Relaxed structures: W(110) on AlF3(11−20) (rhombohedral trifluoride structure)

The metal film is strained to fit the substrate, and the learned potential PET-MAD placed it. DFT then relaxed the substrate's upper half and the film's two nearest planes, with the rest of the film rigid.

The substrate's slab alone (16 Al and 48 F atoms), relaxed in r2SCAN+rVV10:
64
Lattice="-6.65 4.9942 0 -7.2175 -4.9942 0 0 0 29.423" pbc="T T F"
F -6.466 -0.872 5.5
F -10.87 0.873 5.5
F -3.936 0.872 5.5
F -6.182 4.122 5.5
F -8.668 0 6.392
F -1.734 0 6.392
Al -6.921 -0.057 6.85
Al -10.415 0.057 6.85
Al -3.481 0.057 6.85
Al -6.637 4.937 6.85
F -12.135 0 7.476
F -5.201 0 7.476
F -7.426 -3.464 7.646
F -10.193 -1.53 7.646
F -3.259 -1.53 7.646
F -7.142 1.531 7.646
F -7.367 -1.031 8.249
F -9.968 1.031 8.248
F -3.035 1.031 8.248
F -7.083 3.963 8.249
F -5.343 -2.497 8.707
F -5.059 2.497 8.707
Al -10.549 -2.469 9.167
Al -7.069 -2.525 9.167
Al -3.616 -2.469 9.167
Al -6.786 2.47 9.167
F -8.809 -2.497 9.636
F -8.526 2.497 9.636
F -6.81 -3.998 10.129
F -10.808 -0.996 10.129
F -3.874 -0.996 10.129
F -6.526 0.996 10.129
F -6.694 -1.528 10.637
F -10.646 1.524 10.634
F -3.713 1.526 10.634
F -6.41 3.466 10.637
F -8.664 0.006 11.11
F -1.729 0.01 11.102
Al -10.404 0.031 11.579
Al -6.926 -0.032 11.579
Al -3.468 0.031 11.574
Al -6.644 4.962 11.578
F -12.133 -0.012 12.028
F -5.197 -0.01 12.027
F -7.499 -3.544 12.518
F -10.104 -1.47 12.488
F -3.159 -1.476 12.466
F -7.215 1.451 12.521
F -7.28 -0.968 13.105
F -10.054 0.965 13.102
F -3.115 0.959 13.099
F -7.003 4.025 13.104
F -5.342 -2.522 13.261
F -5.059 2.474 13.276
Al -7.061 -2.547 13.905
Al -10.554 -2.441 13.888
Al -3.623 -2.423 13.876
Al -6.781 2.448 13.909
F -8.81 -2.521 14.353
F -8.537 2.475 14.357
F -4.063 -1.46 15.138
F -10.993 -1.557 15.203
F -6.584 -3.248 15.313
F -6.315 1.755 15.319

The substrate's slab alone (16 Al and 48 F atoms), relaxed in r2SCAN+rVV10:
64
Lattice="-6.65 4.9942 0 -7.2175 -4.9942 0 0 0 29.423" pbc="T T F"
F -6.466 -0.872 5.5
F -10.87 0.873 5.5
F -3.936 0.872 5.5
F -6.182 4.122 5.5
F -8.668 0 6.392
F -1.734 0 6.392
Al -6.921 -0.057 6.85
Al -10.415 0.057 6.85
Al -3.481 0.057 6.85
Al -6.637 4.937 6.85
F -12.135 0 7.476
F -5.201 0 7.476
F -7.426 -3.464 7.646
F -10.193 -1.53 7.646
F -3.259 -1.53 7.646
F -7.142 1.531 7.646
F -7.367 -1.031 8.249
F -9.968 1.031 8.248
F -3.035 1.031 8.248
F -7.083 3.963 8.249
F -5.343 -2.497 8.707
F -5.059 2.497 8.707
Al -10.549 -2.469 9.167
Al -7.069 -2.525 9.167
Al -3.616 -2.469 9.167
Al -6.786 2.47 9.167
F -8.809 -2.497 9.636
F -8.526 2.497 9.636
F -6.81 -3.998 10.129
F -10.808 -0.996 10.129
F -3.874 -0.996 10.129
F -6.526 0.996 10.129
F -6.693 -1.528 10.637
F -10.642 1.528 10.637
F -3.709 1.528 10.637
F -6.409 3.466 10.637
F -8.668 0 11.107
F -1.734 0 11.107
Al -10.405 0.032 11.578
Al -6.93 -0.032 11.578
Al -3.472 0.032 11.578
Al -6.646 4.962 11.578
F -12.135 0 12.027
F -5.201 0 12.027
F -7.51 -3.532 12.497
F -10.109 -1.462 12.498
F -3.175 -1.462 12.498
F -7.227 1.462 12.497
F -7.283 -0.965 13.104
F -10.052 0.965 13.104
F -3.118 0.965 13.104
F -6.999 4.029 13.104
F -5.343 -2.497 13.265
F -5.059 2.497 13.265
Al -7.062 -2.556 13.893
Al -10.556 -2.439 13.894
Al -3.623 -2.439 13.894
Al -6.779 2.438 13.893
F -8.809 -2.497 14.355
F -8.525 2.498 14.355
F -6.606 -3.382 15.238
F -11.014 -1.618 15.241
F -4.081 -1.617 15.241
F -6.322 1.612 15.238

The strained film alone (40 W atoms), relaxed in r2SCAN+rVV10:
40
Lattice="-6.65 4.9942 0 -7.2175 -4.9942 0 0 0 29.423" pbc="T T F"
W -10.019 -2.254 17.463
W -7.246 -2.254 17.463
W -4.472 -2.254 17.463
W -11.958 0.243 17.463
W -9.184 0.243 17.463
W -6.411 0.243 17.463
W -3.637 0.243 17.463
W -0.864 0.243 17.463
W -8.349 2.74 17.463
W -5.575 2.74 17.463
W -9.055 -3.498 19.641
W -6.281 -3.498 19.641
W -10.993 -1.001 19.641
W -8.22 -1.001 19.641
W -5.446 -1.001 19.641
W -2.673 -1.001 19.641
W -10.158 1.496 19.641
W -7.384 1.496 19.641
W -4.611 1.496 19.641
W -6.549 3.993 19.641
W -10.025 -2.25 21.887
W -7.251 -2.25 21.887
W -4.478 -2.25 21.887
W -11.963 0.247 21.887
W -9.19 0.247 21.887
W -6.416 0.247 21.887
W -3.643 0.247 21.887
W -0.869 0.247 21.887
W -8.354 2.744 21.887
W -5.581 2.744 21.887
W -9.056 -3.498 24.122
W -6.282 -3.498 24.122
W -10.994 -1.001 24.122
W -8.22 -1.001 24.122
W -5.447 -1.001 24.122
W -2.673 -1.001 24.122
W -10.159 1.496 24.122
W -7.385 1.496 24.122
W -4.612 1.496 24.122
W -6.55 3.993 24.122
